Relaxed crystal structures

Ba2SrV2O8 (R3m), relaxed in r2SCAN:
{"group": "R3m", "cell": {"a": 5.728, "c": 20.931}, "sites": [["Ba", "3a", 0, 0, 0], ["Ba", "3a", 0, 0, 0.2041], ["Sr", "3a", 0, 0, 0.4094], ["V", "3a", 0, 0, 0.6121], ["V", "3a", 0, 0, 0.7957], ["O", "3a", 0, 0, 0.5304], ["O", "3a", 0, 0, 0.8766], ["O", "9b", 0.1628, 0.8372, 0.7687], ["O", "9b", 0.1714, 0.8286, 0.3075]]}
